Relaxed structures: amorphous Zr84Sc16 oxide

A learned potential made each cell by melting and quenching, and DFT then relaxed it at 0 K.

A cell of the glass, with its volume free (O67Sc6Zr29), relaxed in r2SCAN+rVV10:
102
Lattice="10.8119 0 0 0 10.8119 0 0 0 10.8119" pbc="T T T"
Zr 8.828 4.107 0.096
O 0.493 9.219 0.052
Sc 7.495 0.843 0.32
O 3.138 9.414 0.326
O 6.108 9.992 0.497
O 3.333 1.174 0.551
Zr 3.799 7.519 0.979
Zr 1.49 10.729 1.005
O 10.351 3.612 1.141
O 3.829 5.37 1.135
O 7.78 6.349 1.105
O 2.084 3.14 1.212
Zr 1.675 5.267 1.182
Zr 5.938 5.212 1.274
O 0.053 6.66 1.266
Zr 7.042 8.238 1.271
O 10.639 0.993 1.351
O 8.962 9.075 1.362
O 7.637 3.878 1.736
O 7.877 1.084 2.304
Zr 3.76 2.277 2.349
O 5.346 3.467 2.296
O 2.343 7.052 2.307
O 5.435 7.157 2.387
O 0.591 9.605 2.605
Zr 0.545 2.707 2.67
Zr 9.504 10.578 2.71
O 2.16 0.901 2.829
O 0.593 4.712 2.986
Zr 0.644 7.596 3.216
Zr 7.075 2.773 3.337
O 7.276 8.868 3.291
O 4.077 9.508 3.289
O 2.705 3.314 3.659
O 5.069 1.38 3.946
O 10.37 1.351 3.922
O 9.525 7.014 3.859
Zr 5.494 8.307 4.101
O 8.629 3.727 4.311
Zr 2.711 10.456 4.339
Sc 10.163 5.117 4.581
O 9.297 9.95 4.67
O 1.133 6.367 4.794
O 1.628 8.867 4.754
O 6.109 4.049 5.019
O 6.779 6.83 5.026
O 7.612 1.529 5.153
Zr 8.42 8.107 5.198
O 0.497 3.567 5.44
O 2.519 1.406 5.602
Zr 2.457 3.462 5.646
O 4.298 7.499 5.583
Zr 5.772 0.689 5.713
Zr 9.607 0.889 5.769
O 6.362 9.505 5.768
O 3.925 10.363 6.142
Zr 5.423 5.714 6.165
Zr 7.697 3.531 6.265
O 10.17 7.769 6.259
Zr 1.338 7.609 6.35
O 9.228 4.94 6.55
O 3.617 4.894 6.551
O 0.309 1.145 7.111
O 6.018 2.09 7.148
O 9.062 2.399 7.302
Zr 4.554 8.674 7.323
O 8.914 10.57 7.333
Sc 0.006 3.678 7.445
O 7.985 7.653 7.414
O 1.352 9.542 7.415
Zr 2.299 0.578 7.515
O 0.846 5.654 7.496
O 6.564 4.65 7.645
O 1.998 3.016 7.693
Sc 9.691 6.503 7.796
O 2.82 7.473 7.811
O 5.458 6.957 7.897
Zr 7.763 9.408 8.446
O 5.862 9.972 8.44
Sc 2.634 5.551 8.593
O 3.439 9.812 8.688
O 3.785 1.505 8.762
Zr 9.913 1.143 8.939
Zr 5.487 3.052 8.916
O 10.758 7.748 8.984
Sc 6.854 6.327 9.242
O 0.01 2.911 9.331
O 3.844 4.019 9.364
Zr 1.778 8.713 9.356
O 1.255 0.658 9.607
O 8.987 5.697 9.555
Zr 2.137 2.734 9.845
O 8.706 10.581 9.894
O 7.857 8.071 10.001
O 8.433 2.311 10.054
O 1.517 4.704 10.064
Zr 4.562 10.791 10.143
O 6.465 4.509 10.235
O 5.842 1.649 10.342
O 2.526 6.989 10.269
O 5.542 7.089 10.727
Zr 9.82 7.729 10.802

A cell of the glass, with its volume free (O64Sc4Zr29), relaxed in r2SCAN+rVV10:
97
Lattice="10.529 0 0 0 10.529 0 0 0 10.529" pbc="T T T"
O 7.249 3.941 0.059
Zr 2.636 4.7 0.099
Sc 1.646 9.954 0.073
O 3.612 2.911 0.272
Zr 5.218 9.725 0.39
O 3.418 0.322 0.522
O 4.081 6.102 0.595
O 5.774 1.272 0.699
O 1.087 3.631 0.927
Zr 8.834 9.964 0.895
O 9.297 5.77 1.025
O 0.155 0.544 1.187
O 1.503 6.112 1.388
O 10.114 8.401 1.354
Zr 7.277 5.994 1.465
Zr 7.409 2.415 1.612
O 2.149 8.605 1.553
O 9.467 2.834 1.929
Zr 4.092 1.869 2.042
O 4.863 8.612 2.05
O 7.616 7.892 2.141
O 8.142 0.556 2.314
Sc 0.037 4.777 2.324
Zr 3.345 7.079 2.264
O 7.346 4.315 2.567
O 3.968 3.763 2.818
O 2.236 1.918 2.929
O 5.582 6.249 2.854
O 5.97 2.212 3.147
Zr 0.499 8.331 3.123
Zr 0.185 1.568 3.192
O 4.304 0.274 3.525
Zr 6.235 8.221 3.582
O 10.306 6.389 3.677
O 0.962 10.235 3.686
Sc 5.723 4.364 3.847
O 2.65 5.648 3.808
O 0.535 3.541 3.94
O 2.346 8.076 4.01
Zr 2.584 3.565 4.339
O 9.573 8.735 4.546
O 6.905 9.857 4.666
Zr 2.796 10.132 4.701
O 9.406 1.368 4.836
Zr 5.684 1.122 4.945
O 7.335 6.925 4.925
O 4.695 7.879 5.022
O 7.127 3.888 5.197
O 4.407 2.766 5.34
O 2.063 1.365 5.444
Zr 9.286 6.775 5.351
O 4.661 5.298 5.528
Zr 2.873 6.707 5.583
Zr 8.632 10.168 5.814
Zr 8.617 3.007 6.005
O 4.457 10.516 6.118
O 7.258 1.348 6.258
O 2.321 4.657 6.293
Sc 5.889 6.681 6.281
O 2.365 8.851 6.426
O 0.776 6.767 6.501
O 9.215 5.07 6.587
O 0.123 2.934 6.888
O 9.057 8.184 6.907
O 0.008 10.379 6.921
Zr 4.405 3.94 7.146
Zr 1.316 1.392 7.309
O 3.911 7.022 7.429
Zr 0.556 4.839 7.538
Zr 0.567 8.572 7.598
Zr 4.15 9.175 7.642
O 6.173 5.274 7.819
O 6.129 8.066 7.776
O 7.895 10.161 7.808
O 2.835 2.684 7.891
O 7.957 2.987 7.945
O 5.384 2.509 8.253
O 2.712 10.491 8.399
Zr 7.057 1.265 8.594
Zr 7.957 8.264 8.744
O 5.279 0.086 8.867
O 3.841 4.841 8.923
O 9.299 6.534 8.899
Zr 7.992 4.777 8.97
O 9.904 3.951 9.194
Zr 4.941 6.511 9.215
Zr 3.821 1.574 9.275
O 1.338 5.573 9.285
O 1.48 8.242 9.344
O 1.064 1.381 9.45
O 9.706 9.041 9.506
O 4.303 8.416 9.695
O 6.906 6.591 10.002
O 8.412 1.37 10.264
Zr 0.132 6.977 10.421
O 7.163 9.383 10.352
Zr 10.291 2.434 10.482
